Relaxed surfaces of Zr5B8Pb2 (P-3m1)

Miller indices refer to the conventional cell with roughly a = 3.2 Å, c = 22.5 Å. A slab's termination, or an adsorbate's site, needn't be the most stable one. Unless it was free, the lattice is the bulk crystal's, which may come from another functional.

A (0001) slab (8 B, 2 Pb and 5 Zr atoms), relaxed in r2SCAN with the first 11 atoms held:
15
Lattice="3.2088 0 0 -1.6044 2.7789 0 0 0 34.3378" pbc="T T F"
B 1.604 0.926 11.873
B 0 1.853 11.866
Zr 0 0 13.636
B 1.604 0.926 15.405
B 0 1.853 15.402
Zr 0 0 17.169
B 1.604 0.926 18.935
B 0 1.853 18.933
Zr 0 0 20.701
B 1.604 0.926 22.472
B 0 1.853 22.465
Pb 1.604 0.926 7.449
Zr 0 0 10.185
Zr 0 0 24.153
Pb 0 1.853 26.889

A (01-13) slab (40 B, 10 Pb and 25 Zr atoms), relaxed in r2SCAN with the first 21 atoms held:
75
Lattice="3.2088 0 0 -1.6044 24.1084 0 0 0 27.873" pbc="T T F"
B 1.604 19.779 12.291
B 1.604 3.259 12.457
Zr 0 21.755 12.551
Zr 0 5.236 12.715
B 1.604 23.732 12.809
B 1.604 7.212 12.974
Zr 0 18.513 13.745
B 0 24.055 13.677
B 0 7.538 13.841
Pb 1.604 15.677 13.803
Zr 0 1.922 13.937
B 1.604 20.414 14.032
Zr 1.604 9.439 14.128
Pb 0 12.276 14.07
B 1.604 3.897 14.196
B 0 20.74 14.899
B 0 4.22 15.064
Zr 1.604 22.716 15.158
Zr 1.604 6.197 15.322
B 1.604 0.585 15.417
B 0 8.173 15.582
Zr 0 3.371 7.629
Pb 1.604 14.119 7.669
B 1.604 5.155 7.931
B 1.604 22.035 7.941
Zr 0 16.888 8.357
B 0 22.197 8.408
Pb 0 10.114 8.464
B 0 5.553 8.603
Zr 0 0.109 8.78
Zr 1.604 7.406 8.902
B 1.604 18.444 9.014
B 1.604 2.038 9.05
B 0 18.812 9.747
B 0 2.346 9.883
Zr 1.604 20.779 9.936
Zr 1.604 4.26 10.191
B 0 22.8 10.199
B 0 6.242 10.38
Pb 0 14.677 10.693
B 1.604 23.115 11.057
B 1.604 6.575 11.225
Pb 1.604 11.302 11.169
Zr 1.604 17.498 11.185
Zr 1.604 0.978 11.347
B 0 19.437 11.445
Zr 0 8.468 11.494
B 0 2.937 11.628
B 0 0.907 16.245
B 1.604 8.515 16.428
Zr 1.604 19.485 16.379
Zr 1.604 2.866 16.526
B 0 21.377 16.648
Zr 0 10.455 16.688
Pb 0 16.65 16.704
B 0 4.837 16.816
Pb 1.604 13.275 17.18
B 1.604 21.71 17.493
B 1.604 5.153 17.674
Zr 0 23.693 17.682
Zr 0 7.174 17.937
B 0 1.498 17.99
B 1.604 9.141 18.127
B 1.604 1.806 18.823
B 0 9.508 18.859
Zr 0 20.546 18.971
Zr 0 3.735 19.093
B 1.604 22.4 19.27
Pb 1.604 17.838 19.409
B 1.604 5.756 19.465
Zr 1.604 11.064 19.516
B 0 5.918 19.932
B 0 22.798 19.942
Zr 0 0.472 20.244
Pb 0 13.833 20.204

A (01-13) slab (56 B, 14 Pb and 35 Zr atoms), relaxed in r2SCAN with the first 21 atoms held:
105
Lattice="3.2088 0 0 -1.6044 24.1084 0 0 0 33.088" pbc="T T F"
B 0 20.74 14.899
B 0 4.22 15.064
Zr 1.604 22.716 15.158
Zr 1.604 6.197 15.322
B 1.604 0.585 15.417
B 0 8.173 15.582
B 0 0.907 16.285
B 1.604 8.499 16.449
Pb 0 16.638 16.411
Zr 1.604 19.474 16.353
Zr 1.604 2.883 16.544
B 0 21.375 16.639
Zr 0 10.4 16.735
Pb 1.604 13.237 16.677
B 0 4.858 16.803
B 1.604 21.701 17.506
B 1.604 5.181 17.671
Zr 0 23.677 17.766
Zr 0 7.158 17.93
B 0 1.546 18.024
B 1.604 9.134 18.189
Pb 1.604 14.219 7.493
Zr 0 3.369 7.669
B 1.604 5.144 7.964
B 1.604 22.049 7.969
Pb 0 10.071 8.317
Zr 0 16.958 8.304
B 0 22.208 8.436
B 0 5.548 8.641
Zr 0 0.121 8.81
Zr 1.604 7.401 8.918
B 1.604 18.475 9.018
B 1.604 2.046 9.09
B 0 18.828 9.76
B 0 2.355 9.926
Zr 1.604 20.79 9.964
Zr 1.604 4.264 10.233
B 0 22.81 10.222
B 0 6.245 10.407
Pb 0 14.677 10.526
Pb 1.604 11.27 10.951
B 1.604 23.122 11.082
B 1.604 6.583 11.248
Zr 1.604 17.498 11.175
Zr 1.604 0.988 11.381
Zr 0 8.482 11.492
B 0 19.429 11.469
B 0 2.949 11.675
B 1.604 19.753 12.316
B 1.604 3.267 12.526
Zr 0 21.755 12.567
Zr 0 5.258 12.755
B 1.604 23.734 12.828
B 1.604 7.236 12.982
Pb 1.604 15.55 13.651
B 0 24.055 13.695
B 0 7.555 13.843
Zr 0 18.48 13.791
Pb 0 12.2 13.853
Zr 0 1.918 13.963
B 1.604 20.4 14.041
Zr 1.604 9.449 14.112
B 1.604 3.9 14.225
B 1.604 1.866 18.863
B 0 9.475 19.047
Zr 0 20.425 18.976
Zr 0 3.848 19.125
Pb 1.604 17.674 19.235
B 1.604 22.32 19.245
Zr 1.604 11.394 19.297
B 1.604 5.819 19.393
Pb 0 14.324 19.437
B 0 22.638 20.106
Zr 0 0.508 20.333
B 0 6.141 20.26
Zr 1.604 8.119 20.521
B 1.604 2.499 20.562
B 0 10.121 20.772
B 0 2.817 21.413
B 1.604 10.445 21.619
Zr 1.604 21.392 21.596
Zr 1.604 4.778 21.707
B 0 23.291 21.84
Zr 0 12.376 21.914
B 0 6.752 22.007
Pb 0 18.604 22.137
Pb 1.604 15.198 22.562
B 1.604 23.629 22.681
Zr 1.604 1.502 22.855
B 1.604 7.064 22.866
Zr 0 9.084 23.125
B 0 3.411 23.162
B 1.604 11.046 23.328
B 1.604 3.72 23.998
B 0 11.4 24.07
Zr 0 22.474 24.17
Zr 0 5.645 24.278
B 0 0.218 24.447
B 1.604 7.666 24.652
Zr 1.604 12.916 24.784
Pb 1.604 19.803 24.771
B 1.604 0.622 25.124
B 0 7.825 25.119
Zr 0 2.397 25.419
Pb 0 15.656 25.595

A (10-13) slab (40 B, 10 Pb and 25 Zr atoms), relaxed in r2SCAN:
75
Lattice="3.2088 0 0 1.6044 24.1084 0 0 0 27.873" pbc="T T F"
Pb 3.209 6.854 6.594
Zr 3.209 17.868 7.652
B 1.604 16.076 7.937
B 3.209 23.335 7.997
Zr 3.209 4.257 8.264
B 1.604 23.166 8.454
B 3.209 15.674 8.606
Zr 3.209 21.131 8.813
Zr 1.604 13.829 8.897
B 1.604 2.771 9.039
B 1.604 19.188 9.075
Pb 1.604 10.7 9.214
Pb 1.604 6.806 9.641
B 3.209 2.462 9.792
B 3.209 18.875 9.91
Zr 1.604 0.485 9.997
Zr 1.604 16.951 10.211
B 1.604 22.553 10.229
B 3.209 14.968 10.382
B 3.209 22.243 11.084
Zr 1.604 3.82 11.184
B 1.604 14.624 11.223
Zr 3.209 12.712 11.433
Zr 1.604 20.249 11.366
B 3.209 1.86 11.498
B 3.209 18.267 11.656
Pb 3.209 9.585 12.072
B 1.604 1.554 12.344
B 1.604 17.945 12.507
Zr 1.604 23.633 12.578
Zr 3.209 15.94 12.74
Pb 3.209 6.056 12.845
B 3.209 21.625 12.813
B 1.604 13.93 12.947
B 1.604 21.305 13.668
Zr 3.209 2.809 13.833
B 3.209 13.611 13.808
Zr 3.209 19.304 13.937
Zr 1.604 11.689 14.04
B 1.604 0.888 14.065
B 1.604 17.302 14.205
B 3.209 0.568 14.926
Pb 1.604 8.442 15.028
B 3.209 16.982 15.06
Zr 3.209 22.667 15.133
Zr 1.604 14.974 15.295
B 1.604 20.662 15.367
B 3.209 12.945 15.529
Pb 1.604 4.913 15.801
B 3.209 20.34 16.217
Zr 1.604 1.786 16.44
B 1.604 12.638 16.375
Zr 1.604 18.358 16.507
Zr 3.209 10.679 16.689
B 1.604 23.983 16.65
B 3.209 16.364 16.789
B 3.209 23.639 17.491
B 1.604 16.054 17.644
Zr 1.604 21.656 17.662
Zr 3.209 14.014 17.876
B 3.209 19.732 17.963
B 1.604 12.037 18.081
Pb 3.209 7.693 18.232
Pb 3.209 3.798 18.659
B 3.209 11.728 18.834
B 1.604 19.419 18.798
Zr 3.209 0.67 18.976
Zr 3.209 17.476 19.06
B 3.209 22.933 19.267
B 1.604 15.441 19.419
Zr 1.604 10.241 19.609
B 3.209 15.272 19.876
B 1.604 22.531 19.936
Zr 3.209 20.739 20.222
Pb 1.604 7.645 21.279

A (11-23) slab (56 B, 14 Pb and 35 Zr atoms), relaxed in r2SCAN with the first 45 atoms held:
105
Lattice="5.5579 0 0 2.7789 23.1275 0 0 0 28.4403" pbc="T T F"
Zr 2.779 17.669 11.916
B 0.926 3.517 12.185
B 4.632 3.511 12.184
Pb 3.705 11.333 12.208
B 4.632 19.396 12.283
B 6.484 19.399 12.284
Zr 2.779 5.165 12.536
Zr 2.779 21.124 12.651
Zr 5.558 13.956 12.766
B 4.632 22.849 13.018
B 6.484 22.852 13.018
Pb 4.632 7.788 13.094
B 3.705 15.61 13.118
B 7.411 15.603 13.117
Zr 5.558 1.452 13.386
Zr 5.558 17.335 13.485
B 1.853 3.177 13.753
B 3.705 3.183 13.755
Pb 6.484 10.999 13.777
B 3.705 19.065 13.853
B 7.411 19.062 13.853
Zr 5.558 4.831 14.105
Zr 5.558 20.79 14.22
Zr 2.779 13.622 14.335
B 3.705 22.518 14.588
B 7.411 22.515 14.587
Pb 1.853 7.454 14.663
B 4.632 15.269 14.686
B 6.484 15.276 14.687
Zr 2.779 1.118 14.955
Zr 2.779 17.001 15.054
B 0.926 2.849 15.324
B 4.632 2.843 15.322
Pb 3.705 10.665 15.346
B 4.632 18.728 15.422
B 6.484 18.731 15.422
Zr 2.779 4.497 15.674
Zr 2.779 20.456 15.789
Zr 5.558 13.288 15.905
Pb 4.632 7.12 16.232
B 4.632 22.182 16.157
B 6.484 22.184 16.157
B 1.853 14.935 16.255
B 3.705 14.942 16.256
Zr 5.558 0.784 16.525
Pb 6.41 12.679 7.105
Zr 2.741 15.381 7.943
B 4.663 16.682 8.496
B 6.438 16.695 8.517
Pb 3.545 12.453 8.606
Zr 2.768 18.442 8.787
B 4.691 20.067 9.281
B 6.42 20.07 9.282
Zr 5.559 14.712 9.549
Zr 2.775 21.817 9.499
B 1.917 0.377 10.014
B 3.643 0.378 10.016
B 7.416 16.344 9.992
B 3.69 16.352 9.984
Zr 5.564 2.105 10.244
Pb 6.424 11.66 10.291
Zr 5.553 18.04 10.352
B 1.889 3.849 10.715
B 3.671 3.864 10.714
B 3.691 19.77 10.723
B 7.421 19.77 10.725
Zr 5.57 5.313 10.858
Zr 5.557 21.475 11.089
Zr 2.771 14.318 11.163
B 0.912 0.053 11.445
B 4.646 0.054 11.446
Pb 1.703 8.399 11.523
B 4.628 15.935 11.539
B 6.485 15.949 11.547
Zr 2.78 1.808 11.803
Zr 5.557 16.644 16.637
B 1.852 2.504 16.894
B 3.709 2.517 16.902
Pb 6.634 10.054 16.918
B 3.691 18.399 16.994
B 7.425 18.4 16.995
Zr 5.565 4.135 17.277
Zr 5.558 20.105 17.351
Zr 2.767 13.14 17.583
B 4.666 14.588 17.726
B 6.448 14.603 17.725
B 3.695 21.81 17.715
B 7.425 21.811 17.717
Zr 2.784 0.413 18.088
Pb 1.913 6.792 18.15
Zr 2.773 16.348 18.196
B 0.921 2.108 18.448
B 4.694 18.075 18.425
B 6.419 18.076 18.426
B 4.647 2.101 18.456
Zr 2.778 3.741 18.891
Zr 2.782 19.764 18.942
B 4.696 21.51 19.159
B 6.425 21.513 19.159
Zr 0.01 0.011 19.654
Pb 4.792 6 19.834
B 1.899 1.757 19.923
B 3.674 1.77 19.944
Zr 5.596 3.072 20.497
Pb 1.927 5.774 21.335

A (11-22) slab (56 B, 14 Pb and 35 Zr atoms), relaxed in r2SCAN with the first 41 atoms held:
105
Lattice="5.5579 0 0 0 22.8475 0 0 0 27.247" pbc="T T F"
Zr 0 6.017 11.428
Zr 2.779 18.223 11.539
Pb 1.853 8.672 11.804
B 0.926 19.974 11.787
B 4.632 19.972 11.787
Zr 2.779 21.721 12.035
B 0.926 0.622 12.283
B 4.632 0.62 12.283
Pb 3.705 11.922 12.266
Zr 2.779 2.371 12.531
Zr 0 14.577 12.642
B 0.926 4.124 12.78
B 4.632 4.117 12.779
B 1.853 16.245 12.879
B 3.705 16.252 12.88
Zr 2.779 5.792 13.016
Zr 0 17.998 13.127
Pb 4.632 8.446 13.393
B 1.853 19.747 13.375
B 3.705 19.749 13.376
Zr 0 21.496 13.624
B 1.853 0.395 13.871
B 3.705 0.397 13.872
Pb 0.926 11.697 13.854
Zr 0 2.145 14.12
Zr 2.779 14.352 14.231
B 1.853 3.892 14.367
B 3.705 3.898 14.368
B 0.926 16.026 14.468
B 4.632 16.02 14.467
Zr 0 5.566 14.605
Zr 2.779 17.773 14.716
Pb 1.853 8.221 14.981
B 0.926 19.524 14.964
B 4.632 19.521 14.964
Zr 2.779 21.27 15.212
Pb 3.705 11.472 15.443
B 0.926 0.172 15.46
B 4.632 0.169 15.46
Zr 2.779 1.92 15.708
Zr 0 14.127 15.819
Pb 0.834 12.871 7.087
Zr 2.731 15.654 7.742
B 0.876 17.012 8.219
B 4.659 16.997 8.194
Zr 2.77 18.772 8.363
Pb 3.551 12.788 8.575
B 0.861 20.433 8.747
B 4.691 20.432 8.747
Zr 2.775 22.189 8.842
B 0.864 1.062 9.242
B 4.697 1.061 9.241
Zr 2.784 2.8 9.353
Zr 5.553 15.103 9.383
B 0.895 4.574 9.71
B 4.667 4.563 9.715
B 1.854 16.764 9.714
B 3.687 16.773 9.704
Zr 2.795 6.037 9.752
Zr 5.551 18.482 9.954
Pb 4.601 9.015 10.192
B 1.863 20.233 10.206
B 3.69 20.234 10.205
Pb 0.879 12.112 10.311
Zr 5.557 21.96 10.453
B 1.868 0.839 10.692
B 3.691 0.837 10.69
Zr 0.002 2.607 10.931
Zr 2.781 14.827 11.019
B 1.864 4.315 11.203
B 3.698 4.318 11.209
B 0.927 16.479 11.289
B 4.627 16.467 11.283
B 0.931 3.676 15.964
B 4.631 3.665 15.958
B 1.86 15.826 16.038
B 3.694 15.829 16.044
Zr 2.777 5.317 16.228
Zr 5.556 17.536 16.316
B 1.867 19.306 16.557
B 3.69 19.305 16.556
Zr 0.001 21.031 16.794
Pb 4.679 8.032 16.936
B 1.868 22.757 17.042
B 3.695 22.758 17.041
Pb 0.957 11.128 17.055
Zr 0.007 1.662 17.293
B 1.871 3.371 17.543
B 3.704 3.379 17.533
Zr 2.763 14.106 17.495
B 0.891 15.58 17.532
B 4.663 15.569 17.537
Zr 0.004 5.041 17.864
Zr 2.774 17.343 17.894
B 0.861 19.083 18.006
B 4.694 19.082 18.005
Zr 2.783 20.802 18.405
B 0.867 22.559 18.5
B 4.697 22.558 18.5
Pb 2.007 7.355 18.672
Zr 2.787 1.372 18.884
B 4.682 3.131 19.028
B 0.899 3.146 19.053
Zr 2.827 4.49 19.505
Pb 4.724 7.272 20.16

A (11-20) slab (56 B, 14 Pb and 35 Zr atoms), relaxed in r2SCAN with the first 45 atoms held:
105
Lattice="5.5579 0 0 0 22.6211 0 0 0 24.6265" pbc="T T F"
Zr 0 0 10.709
B 1.853 1.764 10.709
B 3.705 1.766 10.709
Zr 0 3.532 10.709
B 1.853 5.296 10.709
B 3.705 5.303 10.709
Zr 0 6.988 10.709
Pb 1.853 9.669 10.709
Pb 3.705 12.952 10.709
Zr 0 15.634 10.709
B 1.853 17.318 10.709
B 3.705 17.325 10.709
Zr 0 19.089 10.709
B 1.853 20.855 10.709
B 3.705 20.857 10.709
Zr 2.779 0 12.313
B 0.926 1.766 12.313
B 4.632 1.764 12.313
Zr 2.779 3.532 12.313
B 0.926 5.303 12.313
B 4.632 5.296 12.313
Zr 2.779 6.988 12.313
Pb 4.632 9.669 12.313
Pb 0.926 12.952 12.313
Zr 2.779 15.634 12.313
B 0.926 17.325 12.313
B 4.632 17.318 12.313
Zr 2.779 19.089 12.313
B 0.926 20.857 12.313
B 4.632 20.855 12.313
Zr 0 0 13.918
B 1.853 1.764 13.918
B 3.705 1.766 13.918
Zr 0 3.532 13.918
B 1.853 5.296 13.918
B 3.705 5.303 13.918
Zr 0 6.988 13.918
Pb 1.853 9.669 13.918
Pb 3.705 12.952 13.918
Zr 0 15.634 13.918
B 1.853 17.318 13.918
B 3.705 17.325 13.918
Zr 0 19.089 13.918
B 1.853 20.855 13.918
B 3.705 20.857 13.918
Pb 2.058 9.789 7.343
Pb 3.5 12.832 7.343
Zr 0.03 6.672 7.364
Zr 5.528 15.949 7.364
Zr 0 0 7.483
Zr 0.006 3.47 7.5
Zr 5.551 19.151 7.5
B 1.918 1.755 7.636
B 3.646 1.757 7.634
B 1.901 5.258 7.606
B 3.679 5.273 7.593
B 1.879 17.348 7.593
B 3.657 17.363 7.606
B 1.912 20.864 7.634
B 3.64 20.866 7.636
Pb 4.844 9.368 8.737
Pb 0.713 13.253 8.737
Zr 2.779 0 9.112
B 0.914 1.742 9.106
B 4.646 1.743 9.106
Zr 2.783 3.522 9.099
B 0.921 5.257 9.12
B 4.645 5.25 9.111
Zr 2.776 6.977 9.057
Zr 2.782 15.644 9.057
B 0.912 17.371 9.111
B 4.636 17.364 9.12
Zr 2.775 19.1 9.099
B 0.912 20.878 9.106
B 4.644 20.879 9.106
Zr 2.779 0 15.514
B 0.914 1.742 15.52
B 4.646 1.743 15.521
Zr 2.783 3.522 15.527
B 0.921 5.257 15.507
B 4.645 5.25 15.515
B 0.912 17.371 15.515
B 4.636 17.364 15.507
Zr 2.775 19.1 15.527
B 0.912 20.878 15.521
B 4.644 20.879 15.52
Zr 2.776 6.977 15.57
Zr 2.782 15.644 15.57
Pb 4.844 9.368 15.889
Pb 0.713 13.253 15.889
B 1.918 1.755 16.99
B 3.646 1.757 16.992
B 1.901 5.258 17.02
B 3.679 5.273 17.033
B 1.879 17.348 17.033
B 3.657 17.363 17.02
B 1.912 20.864 16.992
B 3.64 20.866 16.99
Zr 0 0 17.144
Zr 0.006 3.47 17.127
Zr 5.551 19.151 17.127
Zr 0.03 6.672 17.263
Pb 2.058 9.789 17.283
Pb 3.5 12.832 17.283
Zr 5.528 15.949 17.263

A (01-12) slab (32 B, 8 Pb and 20 Zr atoms), relaxed in r2SCAN with the first 22 atoms held:
60
Lattice="3.2088 0 0 0 23.2938 0 0 0 25.8513" pbc="T T F"
B 0 17.702 11.042
B 1.604 21.36 11.098
B 1.604 5.364 11.212
Zr 0 0 11.576
B 1.604 17.929 11.94
B 1.604 1.934 12.055
B 0 5.592 12.11
Zr 0 19.863 12.419
Zr 1.604 7.449 12.608
Pb 0 10.274 12.868
B 1.604 21.799 12.897
B 0 2.157 12.954
Pb 1.604 13.683 12.984
Zr 0 16.508 13.244
Zr 1.604 4.093 13.432
B 1.604 18.365 13.741
B 0 22.023 13.796
B 0 6.027 13.911
Zr 1.604 0.663 14.275
B 0 18.592 14.639
B 0 2.597 14.754
B 1.604 6.255 14.809
Pb 1.604 12.843 6.731
Zr 0 15.547 7.659
B 1.604 20.661 7.863
Zr 1.604 2.833 8.162
B 0 20.765 8.35
B 1.604 16.986 8.522
B 0 4.579 8.661
Zr 1.604 22.731 8.938
B 0 17.263 9.289
B 0 1.333 9.41
B 1.604 4.901 9.37
Pb 0 13.077 9.706
Zr 1.604 19.192 9.714
Zr 0 6.71 9.913
Pb 1.604 9.488 9.963
B 0 21.158 10.201
B 1.604 1.546 10.276
Zr 1.604 15.803 10.579
Zr 0 3.419 10.806
Zr 1.604 20.538 15.045
Zr 0 8.154 15.273
B 0 22.41 15.575
B 1.604 2.799 15.65
Pb 0 14.469 15.888
Zr 1.604 17.247 15.938
Zr 0 4.765 16.137
Pb 1.604 10.88 16.145
B 1.604 22.624 16.441
B 0 19.056 16.481
B 1.604 6.694 16.562
Zr 0 1.226 16.913
B 1.604 19.378 17.19
B 0 6.971 17.329
B 1.604 3.192 17.502
Zr 0 21.123 17.689
B 0 3.295 17.988
Zr 1.604 8.41 18.192
Pb 0 11.114 19.121
